Relaxed structures from a DFT study of the fcc Rh(001) / 6.9 Cl atoms per nm² / fcc Rh(001) junction

They can include metastable forms and reference structures, such as a clean host or a free molecule. Learned potentials proposed many of the starting structures, and made any amorphous part.

The stack (Cl4Rh76), relaxed in r2SCAN under constraints:
80
Lattice="7.6012 0 0 0 7.6012 0 0 0 33" pbc="T T F"
Rh 1.9 0 6.5
Rh 5.701 0 6.5
Rh 0 1.9 6.5
Rh 3.801 1.9 6.5
Rh 1.9 3.801 6.5
Rh 5.701 3.801 6.5
Rh 0 5.701 6.5
Rh 3.801 5.701 6.5
Rh 0 0 8.4
Rh 3.801 0 8.4
Rh 1.9 1.9 8.4
Rh 5.701 1.9 8.4
Rh 0 3.801 8.4
Rh 3.801 3.801 8.4
Rh 1.9 5.701 8.4
Rh 5.701 5.701 8.4
Rh 5.711 0.008 10.289
Rh 0.021 1.904 10.289
Rh 3.805 1.886 10.295
Rh 1.911 3.797 10.299
Rh 5.704 3.797 10.283
Rh 3.799 5.683 10.297
Rh 7.596 5.702 10.288
Rh 1.891 7.577 10.29
Rh 3.811 7.595 12.119
Rh 7.566 0.019 12.214
Rh 1.849 1.903 12.173
Rh 5.729 1.914 12.2
Rh 3.845 3.787 12.154
Rh 7.565 3.791 12.202
Rh 1.871 5.697 12.19
Rh 5.723 5.69 12.195
Cl 3.162 1.956 14.112
Rh 5.777 3.792 14.064
Rh 5.749 0.144 14.225
Rh 7.562 1.922 14.202
Rh 7.49 5.827 14.22
Cl 3.882 6.45 14.198
Rh 1.736 0.063 14.273
Cl 1.701 4.451 14.312
Cl 4.309 3.913 15.87
Rh 7.49 0.095 16.245
Rh 5.691 1.965 16.243
Rh 7.553 3.84 16.247
Rh 3.757 0.062 16.332
Rh 1.812 1.933 16.271
Rh 1.787 5.82 16.321
Rh 5.71 5.791 16.299
Rh 1.855 3.862 18.136
Rh 1.847 0.056 18.16
Rh 5.653 0.086 18.167
Rh 3.736 1.95 18.166
Rh 7.588 1.967 18.158
Rh 5.686 3.859 18.197
Rh 3.736 5.775 18.184
Rh 7.554 5.772 18.181
Rh 3.749 3.876 20.04
Rh 3.756 0.07 20.09
Rh 7.554 0.073 20.079
Rh 1.853 1.973 20.073
Rh 5.654 1.968 20.071
Rh 7.55 3.864 20.083
Rh 1.847 5.774 20.069
Rh 5.66 5.773 20.069
Rh 1.852 0.071 21.964
Rh 5.652 0.071 21.964
Rh 3.752 1.971 21.964
Rh 7.553 1.971 21.964
Rh 1.852 3.871 21.964
Rh 5.652 3.871 21.964
Rh 3.752 5.772 21.964
Rh 7.553 5.772 21.964
Rh 3.752 0.071 23.864
Rh 7.553 0.071 23.864
Rh 1.852 1.971 23.864
Rh 5.652 1.971 23.864
Rh 3.752 3.871 23.864
Rh 7.553 3.871 23.864
Rh 1.852 5.772 23.864
Rh 5.652 5.772 23.864

The stack (Cl4Rh84), relaxed in r2SCAN under constraints:
88
Lattice="7.6012 0 0 0 7.6012 0 0 0 33" pbc="T T F"
Rh 1.9 0 6.5
Rh 5.701 0 6.5
Rh 0 1.9 6.5
Rh 3.801 1.9 6.5
Rh 1.9 3.801 6.5
Rh 5.701 3.801 6.5
Rh 0 5.701 6.5
Rh 3.801 5.701 6.5
Rh 0 0 8.4
Rh 3.801 0 8.4
Rh 1.9 1.9 8.4
Rh 5.701 1.9 8.4
Rh 0 3.801 8.4
Rh 3.801 3.801 8.4
Rh 1.9 5.701 8.4
Rh 5.701 5.701 8.4
Rh 1.898 0.002 10.285
Rh 3.8 1.897 10.293
Rh 7.599 1.903 10.291
Rh 1.903 3.793 10.282
Rh 5.704 3.805 10.323
Rh 0.005 5.703 10.296
Rh 3.793 5.703 10.295
Rh 5.697 7.6 10.274
Rh 3.799 0.015 12.196
Rh 1.865 1.896 12.206
Rh 5.716 1.878 12.198
Rh 3.765 3.789 12.167
Rh 7.597 3.79 12.228
Rh 1.9 5.703 12.183
Rh 5.716 5.703 12.18
Rh 0.007 7.586 12.204
Rh 0.064 5.751 14.039
Rh 5.696 7.592 14.031
Rh 1.964 0.024 14.122
Rh 0.04 1.859 14.09
Rh 3.761 1.892 14.119
Rh 1.898 3.768 14.118
Rh 3.741 5.72 14.066
Cl 5.139 3.838 14.492
Cl 0.16 4.37 16.027
Cl 5.574 6.375 16.15
Rh 0.122 7.596 16.106
Rh 3.704 0.074 16.152
Rh 1.897 1.853 16.169
Cl 6.288 1.878 16.246
Rh 1.961 5.759 16.162
Rh 3.676 3.729 16.304
Rh 0.004 1.849 18.196
Rh 3.732 1.857 18.172
Rh 1.891 3.735 18.171
Rh 5.616 3.733 18.218
Rh 3.738 5.632 18.176
Rh 7.583 5.638 18.183
Rh 5.646 7.54 18.246
Rh 1.888 7.56 18.161
Rh 1.834 1.846 20.063
Rh 5.652 1.826 20.058
Rh 3.752 3.736 20.073
Rh 7.545 3.739 20.057
Rh 1.863 5.642 20.065
Rh 5.654 5.625 20.054
Rh 7.569 7.517 20.064
Rh 3.747 7.551 20.065
Rh 3.76 1.84 21.988
Rh 7.561 1.838 21.971
Rh 1.86 3.738 21.978
Rh 5.647 3.746 21.977
Rh 3.749 5.643 21.98
Rh 7.568 5.641 21.97
Rh 1.857 7.545 21.979
Rh 5.656 7.54 21.968
Rh 1.857 1.841 23.869
Rh 5.658 1.841 23.869
Rh 3.758 3.742 23.869
Rh 7.558 3.742 23.869
Rh 1.857 5.642 23.869
Rh 5.658 5.642 23.869
Rh 3.758 7.542 23.869
Rh 7.558 7.542 23.869
Rh 3.758 1.841 25.769
Rh 7.558 1.841 25.769
Rh 1.857 3.742 25.769
Rh 5.658 3.742 25.769
Rh 3.758 5.642 25.769
Rh 7.558 5.642 25.769
Rh 1.857 7.542 25.769
Rh 5.658 7.542 25.769

The stack (Cl4Rh76), relaxed in r2SCAN under constraints:
80
Lattice="7.6012 0 0 0 7.6012 0 0 0 33" pbc="T T F"
Rh 1.9 0 6.5
Rh 5.701 0 6.5
Rh 0 1.9 6.5
Rh 3.801 1.9 6.5
Rh 1.9 3.801 6.5
Rh 5.701 3.801 6.5
Rh 0 5.701 6.5
Rh 3.801 5.701 6.5
Rh 0 0 8.4
Rh 3.801 0 8.4
Rh 1.9 1.9 8.4
Rh 5.701 1.9 8.4
Rh 0 3.801 8.4
Rh 3.801 3.801 8.4
Rh 1.9 5.701 8.4
Rh 5.701 5.701 8.4
Rh 5.722 0.004 10.288
Rh 0.003 1.896 10.284
Rh 3.81 1.907 10.275
Rh 1.897 3.806 10.304
Rh 5.707 3.809 10.292
Rh 3.808 5.706 10.314
Rh 7.592 5.699 10.285
Rh 1.887 7.566 10.282
Rh 1.816 1.902 12.129
Rh 3.838 7.578 12.117
Rh 7.588 0.007 12.227
Rh 5.75 1.923 12.218
Rh 3.848 3.81 12.157
Rh 7.567 3.782 12.222
Rh 1.892 5.741 12.189
Rh 5.735 5.688 12.214
Cl 3.465 1.597 13.711
Cl 1.855 4.371 14.107
Rh 5.822 0.065 14.209
Rh 7.585 1.937 14.24
Rh 5.774 3.787 14.169
Rh 7.569 5.755 14.247
Rh 1.775 0.043 14.296
Cl 4.186 6.104 14.608
Cl 3.893 3.316 15.947
Rh 7.583 0.089 16.248
Rh 1.846 1.902 16.308
Rh 5.724 1.891 16.262
Rh 7.553 3.807 16.277
Rh 1.823 5.748 16.3
Rh 5.766 5.726 16.317
Rh 3.753 0.021 16.363
Rh 5.697 0.024 18.187
Rh 3.772 1.885 18.206
Rh 7.591 1.926 18.188
Rh 1.855 3.835 18.182
Rh 5.701 3.836 18.199
Rh 3.774 5.706 18.184
Rh 7.573 5.726 18.173
Rh 1.863 7.592 18.186
Rh 3.782 0.028 20.101
Rh 7.58 0.018 20.098
Rh 1.878 1.918 20.088
Rh 5.687 1.918 20.085
Rh 3.787 3.838 20.061
Rh 7.583 3.82 20.106
Rh 1.884 5.723 20.095
Rh 5.687 5.723 20.089
Rh 1.883 0.022 21.982
Rh 5.683 0.022 21.982
Rh 3.783 1.923 21.982
Rh 7.583 1.923 21.982
Rh 1.883 3.823 21.982
Rh 5.683 3.823 21.982
Rh 3.783 5.723 21.982
Rh 7.583 5.723 21.982
Rh 3.783 0.022 23.883
Rh 7.583 0.022 23.883
Rh 1.883 1.923 23.883
Rh 5.683 1.923 23.883
Rh 3.783 3.823 23.883
Rh 7.583 3.823 23.883
Rh 1.883 5.723 23.883
Rh 5.683 5.723 23.883

The stack (Cl4Rh83), relaxed in r2SCAN under constraints:
87
Lattice="7.6012 0 0 0 7.6012 0 0 0 33" pbc="T T F"
Rh 1.9 0 6.5
Rh 5.701 0 6.5
Rh 0 1.9 6.5
Rh 3.801 1.9 6.5
Rh 1.9 3.801 6.5
Rh 5.701 3.801 6.5
Rh 0 5.701 6.5
Rh 3.801 5.701 6.5
Rh 0 0 8.4
Rh 3.801 0 8.4
Rh 1.9 1.9 8.4
Rh 5.701 1.9 8.4
Rh 0 3.801 8.4
Rh 3.801 3.801 8.4
Rh 1.9 5.701 8.4
Rh 5.701 5.701 8.4
Rh 5.699 0 10.276
Rh 0.002 1.904 10.29
Rh 3.793 1.896 10.295
Rh 1.905 3.799 10.282
Rh 5.71 3.801 10.323
Rh 0.003 5.702 10.297
Rh 3.792 5.703 10.296
Rh 1.899 7.6 10.281
Rh 0.01 0.002 12.225
Rh 3.806 0.001 12.209
Rh 1.893 1.884 12.187
Rh 5.71 1.888 12.187
Rh 3.76 3.797 12.181
Rh 7.597 3.797 12.207
Rh 1.899 5.715 12.183
Rh 5.711 5.71 12.185
Rh 5.701 0 14.042
Rh 0.011 5.759 14.047
Rh 1.939 0.001 14.134
Rh 0.015 1.854 14.066
Rh 3.781 1.866 14.115
Rh 1.926 3.783 14.071
Rh 3.779 5.726 14.101
Cl 5.136 3.802 14.548
Cl 0.196 3.931 15.665
Rh 0.001 0.004 16.042
Rh 3.728 7.575 16.063
Rh 1.885 1.82 16.167
Rh 1.873 5.736 16.166
Rh 3.599 3.779 16.265
Cl 5.813 1.641 16.76
Cl 5.733 6.145 16.777
Rh 3.781 1.856 18.14
Rh 1.889 3.773 18.144
Rh 1.889 7.572 18.13
Rh 0.023 1.854 18.221
Rh 5.677 3.764 18.249
Rh 3.78 5.673 18.152
Rh 7.586 5.691 18.216
Rh 1.901 1.864 20.016
Rh 5.679 1.852 20.041
Rh 1.894 5.677 20.02
Rh 5.676 5.669 20.04
Rh 3.802 7.568 20.021
Rh 7.582 7.565 20.045
Rh 3.774 3.768 20.069
Rh 7.591 3.771 20.06
Rh 7.593 1.859 21.938
Rh 1.888 3.767 21.948
Rh 7.59 5.675 21.94
Rh 5.683 7.572 21.925
Rh 3.79 1.864 21.958
Rh 5.678 3.766 21.963
Rh 3.787 5.671 21.954
Rh 1.898 7.569 21.957
Rh 1.888 1.867 23.839
Rh 5.688 1.867 23.839
Rh 3.788 3.768 23.839
Rh 7.589 3.768 23.839
Rh 1.888 5.668 23.839
Rh 5.688 5.668 23.839
Rh 3.788 7.568 23.839
Rh 7.589 7.568 23.839
Rh 3.788 1.867 25.739
Rh 7.589 1.867 25.739
Rh 1.888 3.768 25.739
Rh 5.688 3.768 25.739
Rh 3.788 5.668 25.739
Rh 7.589 5.668 25.739
Rh 1.888 7.568 25.739
Rh 5.688 7.568 25.739

The stack (Cl4Rh82), relaxed in r2SCAN under constraints:
86
Lattice="7.6012 0 0 0 7.6012 0 0 0 33" pbc="T T F"
Rh 1.9 0 6.5
Rh 5.701 0 6.5
Rh 0 1.9 6.5
Rh 3.801 1.9 6.5
Rh 1.9 3.801 6.5
Rh 5.701 3.801 6.5
Rh 0 5.701 6.5
Rh 3.801 5.701 6.5
Rh 0 0 8.4
Rh 3.801 0 8.4
Rh 1.9 1.9 8.4
Rh 5.701 1.9 8.4
Rh 0 3.801 8.4
Rh 3.801 3.801 8.4
Rh 1.9 5.701 8.4
Rh 5.701 5.701 8.4
Rh 1.903 0 10.288
Rh 5.71 0 10.288
Rh 0 1.901 10.285
Rh 3.803 1.902 10.299
Rh 1.903 3.801 10.273
Rh 5.691 3.801 10.325
Rh 0 5.7 10.285
Rh 3.803 5.699 10.299
Rh 3.79 0 12.216
Rh 7.593 0 12.19
Rh 1.924 1.896 12.182
Rh 5.695 1.899 12.207
Rh 0.038 3.801 12.156
Rh 3.834 3.801 12.221
Rh 1.924 5.706 12.182
Rh 5.695 5.702 12.207
Rh 5.738 0 14.049
Rh 0.043 1.891 14.05
Rh 0.043 5.71 14.05
Rh 1.871 0 14.109
Rh 3.728 1.896 14.099
Rh 1.9 3.801 14.062
Rh 3.728 5.705 14.099
Cl 6.526 3.8 14.816
Rh 0.085 0 16.023
Rh 1.819 1.932 16.03
Rh 3.589 3.801 16.042
Rh 1.819 5.669 16.03
Cl 5.006 1.525 16.067
Cl 5.006 6.075 16.067
Cl 6.348 3.8 17.747
Rh 1.861 0 17.96
Rh 5.7 0 18
Rh 0.05 1.834 17.991
Rh 3.688 1.909 17.984
Rh 1.863 3.801 17.988
Rh 3.688 5.692 17.984
Rh 0.05 5.767 17.991
Rh 3.745 0 19.864
Rh 7.559 0 19.9
Rh 1.885 1.891 19.891
Rh 5.638 1.871 19.884
Rh 3.766 3.801 19.879
Rh 7.581 3.801 19.878
Rh 1.885 5.71 19.891
Rh 5.638 5.731 19.884
Rh 1.86 0 21.795
Rh 5.661 0 21.79
Rh 3.749 1.906 21.78
Rh 7.552 1.899 21.79
Rh 1.829 3.801 21.789
Rh 5.64 3.801 21.755
Rh 3.749 5.695 21.78
Rh 7.552 5.702 21.79
Rh 3.752 0 23.677
Rh 7.552 0 23.677
Rh 1.851 1.9 23.677
Rh 5.652 1.9 23.677
Rh 3.752 3.801 23.677
Rh 7.552 3.801 23.677
Rh 1.851 5.701 23.677
Rh 5.652 5.701 23.677
Rh 1.851 0 25.577
Rh 5.652 0 25.577
Rh 3.752 1.9 25.577
Rh 7.552 1.9 25.577
Rh 1.851 3.801 25.577
Rh 5.652 3.801 25.577
Rh 3.752 5.701 25.577
Rh 7.552 5.701 25.577

The stack (Cl4Rh83), relaxed in r2SCAN under constraints:
87
Lattice="7.6012 0 0 0 7.6012 0 0 0 33" pbc="T T F"
Rh 1.9 0 6.5
Rh 5.701 0 6.5
Rh 0 1.9 6.5
Rh 3.801 1.9 6.5
Rh 1.9 3.801 6.5
Rh 5.701 3.801 6.5
Rh 0 5.701 6.5
Rh 3.801 5.701 6.5
Rh 0 0 8.4
Rh 3.801 0 8.4
Rh 1.9 1.9 8.4
Rh 5.701 1.9 8.4
Rh 0 3.801 8.4
Rh 3.801 3.801 8.4
Rh 1.9 5.701 8.4
Rh 5.701 5.701 8.4
Rh 1.904 0.001 10.285
Rh 5.7 0.005 10.275
Rh 0.003 1.9 10.294
Rh 3.798 1.904 10.292
Rh 1.899 3.801 10.279
Rh 5.697 3.787 10.319
Rh 0.004 5.707 10.295
Rh 3.796 5.704 10.292
Rh 0.023 0.003 12.173
Rh 3.78 0.003 12.183
Rh 1.908 1.906 12.23
Rh 5.699 1.934 12.201
Rh 0.003 3.798 12.22
Rh 3.81 3.801 12.196
Rh 1.902 5.679 12.21
Rh 5.705 5.727 12.172
Rh 5.711 7.591 13.989
Rh 0.043 1.878 14.056
Rh 3.75 1.912 14.084
Rh 1.903 3.792 14.113
Rh 0.019 5.72 14.062
Rh 3.794 5.718 14.07
Rh 1.9 7.558 14.124
Cl 5.65 4.69 14.949
Cl 5.644 1.742 15.549
Rh 3.692 0.01 16.113
Rh 1.901 1.869 16.095
Rh 1.928 5.693 16.059
Rh 0.103 7.568 16.062
Rh 3.71 3.761 16.171
Cl 7.577 3.67 16.737
Cl 5.694 6.834 17.254
Rh 3.735 1.857 18.123
Rh 1.926 3.789 18.129
Rh 3.799 5.634 18.119
Rh 1.889 7.553 18.098
Rh 7.596 1.771 18.187
Rh 5.622 3.694 18.222
Rh 7.576 5.683 18.183
Rh 1.886 1.823 20.039
Rh 5.656 1.787 19.998
Rh 3.767 3.731 20.016
Rh 7.578 3.728 20.036
Rh 1.886 5.66 20.027
Rh 3.774 7.541 20.009
Rh 7.574 7.536 20.008
Rh 5.662 5.637 20.064
Rh 3.766 1.832 21.928
Rh 7.582 1.832 21.922
Rh 1.872 3.737 21.933
Rh 5.674 3.724 21.944
Rh 3.772 5.634 21.935
Rh 7.578 5.624 21.93
Rh 1.874 7.53 21.948
Rh 5.675 7.538 21.908
Rh 1.874 1.832 23.821
Rh 5.674 1.832 23.821
Rh 3.774 3.732 23.821
Rh 7.575 3.732 23.821
Rh 1.874 5.633 23.821
Rh 5.674 5.633 23.821
Rh 3.774 7.533 23.821
Rh 7.575 7.533 23.821
Rh 3.774 1.832 25.722
Rh 7.575 1.832 25.722
Rh 1.874 3.732 25.722
Rh 5.674 3.732 25.722
Rh 3.774 5.633 25.722
Rh 7.575 5.633 25.722
Rh 1.874 7.533 25.722
Rh 5.674 7.533 25.722

The stack (Cl4Rh75), relaxed in r2SCAN under constraints:
79
Lattice="7.6012 0 0 0 7.6012 0 0 0 33" pbc="T T F"
Rh 1.9 0 6.5
Rh 5.701 0 6.5
Rh 0 1.9 6.5
Rh 3.801 1.9 6.5
Rh 1.9 3.801 6.5
Rh 5.701 3.801 6.5
Rh 0 5.701 6.5
Rh 3.801 5.701 6.5
Rh 0 0 8.4
Rh 3.801 0 8.4
Rh 1.9 1.9 8.4
Rh 5.701 1.9 8.4
Rh 0 3.801 8.4
Rh 3.801 3.801 8.4
Rh 1.9 5.701 8.4
Rh 5.701 5.701 8.4
Rh 1.887 0 10.295
Rh 5.71 0 10.31
Rh 3.809 1.877 10.278
Rh 7.577 1.889 10.285
Rh 1.887 3.801 10.271
Rh 5.72 3.801 10.289
Rh 3.809 5.724 10.278
Rh 7.577 5.712 10.285
Rh 3.878 3.8 12.07
Rh 3.75 0 12.177
Rh 7.581 0 12.248
Rh 1.867 1.843 12.187
Rh 5.731 1.899 12.243
Rh 0.005 3.801 12.196
Rh 5.731 5.702 12.243
Rh 1.867 5.758 12.188
Cl 2.079 3.8 13.497
Rh 1.776 0 14.184
Cl 4.398 1.523 14.242
Rh 7.566 1.864 14.199
Rh 5.848 3.801 14.172
Rh 7.566 5.738 14.199
Cl 4.398 6.069 14.243
Rh 7.592 0 16.115
Rh 5.761 1.9 16.142
Cl 3.24 3.798 16.125
Rh 5.761 5.7 16.143
Rh 3.735 -0.001 16.157
Rh 1.788 1.837 16.165
Rh 7.568 3.8 16.161
Rh 1.789 5.763 16.165
Rh 5.697 0 18.034
Rh 1.877 -0.001 18.08
Rh 3.807 1.864 18.06
Rh 7.555 1.89 18.061
Rh 1.839 3.8 18.076
Rh 5.689 3.8 18.068
Rh 3.807 5.736 18.06
Rh 7.555 5.71 18.061
Rh 3.801 3.8 19.935
Rh 3.779 0 19.961
Rh 7.578 0 19.971
Rh 1.884 1.894 19.971
Rh 5.691 1.903 19.957
Rh 0.006 3.8 19.973
Rh 1.884 5.707 19.971
Rh 5.691 5.697 19.958
Rh 1.886 0 21.855
Rh 5.686 0 21.855
Rh 3.786 1.9 21.855
Rh 7.587 1.9 21.855
Rh 1.886 3.8 21.855
Rh 5.686 3.8 21.855
Rh 3.786 5.701 21.855
Rh 7.587 5.701 21.855
Rh 3.786 0 23.755
Rh 7.587 0 23.755
Rh 1.886 1.9 23.755
Rh 5.686 1.9 23.755
Rh 3.786 3.8 23.755
Rh 7.587 3.8 23.755
Rh 1.886 5.701 23.755
Rh 5.686 5.701 23.755

The stack (Cl4Rh75), relaxed in r2SCAN under constraints:
79
Lattice="7.6012 0 0 0 7.6012 0 0 0 33" pbc="T T F"
Rh 1.9 0 6.5
Rh 5.701 0 6.5
Rh 0 1.9 6.5
Rh 3.801 1.9 6.5
Rh 1.9 3.801 6.5
Rh 5.701 3.801 6.5
Rh 0 5.701 6.5
Rh 3.801 5.701 6.5
Rh 0 0 8.4
Rh 3.801 0 8.4
Rh 1.9 1.9 8.4
Rh 5.701 1.9 8.4
Rh 0 3.801 8.4
Rh 3.801 3.801 8.4
Rh 1.9 5.701 8.4
Rh 5.701 5.701 8.4
Rh 3.797 1.918 10.296
Rh 7.596 1.9 10.28
Rh 1.899 3.8 10.305
Rh 5.697 3.81 10.285
Rh 0.003 5.692 10.284
Rh 3.812 5.714 10.301
Rh 1.901 7.597 10.277
Rh 5.703 7.598 10.291
Rh 1.864 1.901 12.145
Rh 3.809 7.598 12.147
Rh 5.741 1.919 12.189
Rh 0.002 3.797 12.228
Rh 3.853 3.769 12.19
Rh 1.826 5.711 12.177
Rh 5.723 5.692 12.219
Rh 7.576 7.595 12.196
Cl 2.991 5.048 14.033
Rh 0.018 1.854 14.087
Rh 5.828 3.788 14.098
Rh 1.796 7.547 14.123
Cl 3.811 1.205 14.211
Rh 7.573 5.736 14.167
Rh 5.729 7.544 14.181
Cl 1.691 2.66 15.467
Cl 4.415 3.785 16.094
Rh 7.588 0.015 16.155
Rh 5.826 1.87 16.188
Rh 7.591 3.934 16.24
Rh 1.878 5.797 16.206
Rh 5.746 5.758 16.154
Rh 3.787 0.022 16.255
Rh 5.711 0.034 18.091
Rh 1.897 0.057 18.071
Rh 0.019 1.916 18.106
Rh 3.782 1.91 18.146
Rh 5.718 3.84 18.131
Rh 1.896 3.861 18.127
Rh 0.025 5.769 18.118
Rh 3.781 5.782 18.117
Rh 0.001 0.042 20.014
Rh 3.803 0.041 20.018
Rh 1.888 1.935 19.985
Rh 5.706 1.934 20.022
Rh 3.79 3.831 19.987
Rh 7.583 3.839 20.005
Rh 1.895 5.74 20.016
Rh 5.704 5.745 20.007
Rh 1.9 0.038 21.899
Rh 5.7 0.038 21.899
Rh -0.001 1.939 21.899
Rh 3.8 1.939 21.899
Rh 1.9 3.839 21.899
Rh 5.7 3.839 21.899
Rh -0.001 5.739 21.899
Rh 3.8 5.739 21.899
Rh -0.001 0.038 23.799
Rh 3.8 0.038 23.799
Rh 1.9 1.939 23.799
Rh 5.7 1.939 23.799
Rh -0.001 3.839 23.799
Rh 3.8 3.839 23.799
Rh 1.9 5.739 23.799
Rh 5.7 5.739 23.799

The stack (Cl4Rh76), relaxed in r2SCAN under constraints:
80
Lattice="7.6012 0 0 0 7.6012 0 0 0 33" pbc="T T F"
Rh 1.9 0 6.5
Rh 5.701 0 6.5
Rh 0 1.9 6.5
Rh 3.801 1.9 6.5
Rh 1.9 3.801 6.5
Rh 5.701 3.801 6.5
Rh 0 5.701 6.5
Rh 3.801 5.701 6.5
Rh 0 0 8.4
Rh 3.801 0 8.4
Rh 1.9 1.9 8.4
Rh 5.701 1.9 8.4
Rh 0 3.801 8.4
Rh 3.801 3.801 8.4
Rh 1.9 5.701 8.4
Rh 5.701 5.701 8.4
Rh 1.911 0 10.282
Rh 5.704 0.003 10.298
Rh 0.009 1.909 10.292
Rh 3.8 1.891 10.282
Rh 1.892 3.792 10.292
Rh 5.701 3.81 10.281
Rh 3.797 5.698 10.298
Rh 7.591 5.701 10.282
Rh 5.662 1.844 12.162
Rh 1.908 1.893 12.172
Rh 7.593 3.807 12.171
Rh 3.84 3.858 12.165
Rh 1.957 5.74 12.166
Rh 5.691 5.712 12.235
Rh 3.81 7.59 12.236
Rh 7.546 7.563 12.162
Cl 0.981 0.664 14.157
Cl 3.128 2.813 14.152
Cl 6.362 2.88 14.157
Cl 0.908 5.029 14.15
Rh 4.755 0.864 14.562
Rh 4.753 4.836 14.561
Rh 2.941 6.649 14.563
Rh 6.569 6.651 14.562
Rh 4.755 6.65 16.532
Rh 2.867 0.938 16.579
Rh 6.646 0.939 16.573
Rh 0.956 2.849 16.616
Rh 4.756 2.85 16.601
Rh 2.866 4.76 16.571
Rh 6.645 4.76 16.579
Rh 0.956 6.649 16.599
Rh 4.76 0.948 18.434
Rh 0.96 0.951 18.422
Rh 2.854 2.845 18.422
Rh 6.659 2.854 18.422
Rh 0.951 4.747 18.422
Rh 4.753 4.75 18.433
Rh 2.857 6.645 18.434
Rh 6.655 6.654 18.433
Rh 2.865 0.939 20.342
Rh 6.649 0.941 20.343
Rh 0.956 2.849 20.328
Rh 4.756 2.849 20.343
Rh 2.863 4.757 20.343
Rh 6.647 4.759 20.342
Rh 0.956 6.65 20.344
Rh 4.756 6.65 20.36
Rh 0.956 0.949 22.238
Rh 4.756 0.949 22.238
Rh 2.856 2.849 22.238
Rh 6.657 2.849 22.238
Rh 0.956 4.75 22.238
Rh 4.756 4.75 22.238
Rh 2.856 6.65 22.238
Rh 6.657 6.65 22.238
Rh 2.856 0.949 24.139
Rh 6.657 0.949 24.139
Rh 0.956 2.849 24.139
Rh 4.756 2.849 24.139
Rh 2.856 4.75 24.139
Rh 6.657 4.75 24.139
Rh 0.956 6.65 24.139
Rh 4.756 6.65 24.139

The stack (Cl4Rh84), relaxed in r2SCAN under constraints:
88
Lattice="7.6012 0 0 0 7.6012 0 0 0 33" pbc="T T F"
Rh 1.9 0 6.5
Rh 5.701 0 6.5
Rh 0 1.9 6.5
Rh 3.801 1.9 6.5
Rh 1.9 3.801 6.5
Rh 5.701 3.801 6.5
Rh 0 5.701 6.5
Rh 3.801 5.701 6.5
Rh 0 0 8.4
Rh 3.801 0 8.4
Rh 1.9 1.9 8.4
Rh 5.701 1.9 8.4
Rh 0 3.801 8.4
Rh 3.801 3.801 8.4
Rh 1.9 5.701 8.4
Rh 5.701 5.701 8.4
Rh 3.802 1.897 10.3
Rh 7.597 1.898 10.297
Rh 1.905 3.803 10.297
Rh 5.699 3.804 10.3
Rh 0.002 5.702 10.289
Rh 3.8 5.707 10.299
Rh 1.898 7.6 10.289
Rh 5.702 7.595 10.299
Rh 3.79 0 12.203
Rh 7.594 0 12.22
Rh 1.891 1.887 12.197
Rh 5.699 1.912 12.206
Rh 0.009 3.814 12.197
Rh 3.802 3.789 12.206
Rh 1.908 5.701 12.22
Rh 5.711 5.701 12.203
Rh 3.787 1.906 14.048
Rh 5.714 3.795 14.047
Rh 0.027 1.866 14.054
Rh 1.873 3.836 14.053
Rh 0.007 5.71 14.134
Rh 3.739 5.737 14.087
Rh 1.894 7.592 14.134
Rh 5.762 7.566 14.087
Cl 4.549 0.696 16.018
Cl 4.954 5.002 16.017
Cl 6.955 2.69 16.157
Cl 2.552 3.012 16.155
Rh 0.93 0.855 16.47
Rh 0.966 4.838 16.469
Rh 6.746 6.626 16.463
Rh 2.75 6.67 16.463
Rh 0.947 6.647 18.441
Rh 2.837 0.933 18.487
Rh 6.642 0.923 18.48
Rh 0.946 2.845 18.516
Rh 4.746 2.845 18.525
Rh 2.852 4.768 18.479
Rh 6.656 4.758 18.486
Rh 4.746 6.646 18.492
Rh 0.946 0.942 20.343
Rh 4.742 0.947 20.331
Rh 2.848 2.841 20.328
Rh 6.645 2.851 20.328
Rh 0.946 4.749 20.343
Rh 4.751 4.744 20.33
Rh 2.847 6.637 20.339
Rh 6.646 6.655 20.339
Rh 2.837 0.936 22.249
Rh 0.946 2.846 22.25
Rh 4.747 2.846 22.237
Rh 6.656 4.755 22.249
Rh 6.655 0.938 22.251
Rh 2.839 4.753 22.251
Rh 0.946 6.646 22.267
Rh 4.747 6.646 22.251
Rh 0.946 0.945 24.146
Rh 4.747 0.945 24.146
Rh 2.846 2.846 24.146
Rh 6.647 2.846 24.146
Rh 0.946 4.746 24.146
Rh 4.747 4.746 24.146
Rh 2.846 6.646 24.146
Rh 6.647 6.646 24.146
Rh 2.846 0.945 26.046
Rh 6.647 0.945 26.046
Rh 0.946 2.846 26.046
Rh 4.747 2.846 26.046
Rh 2.846 4.746 26.046
Rh 6.647 4.746 26.046
Rh 0.946 6.646 26.046
Rh 4.747 6.646 26.046
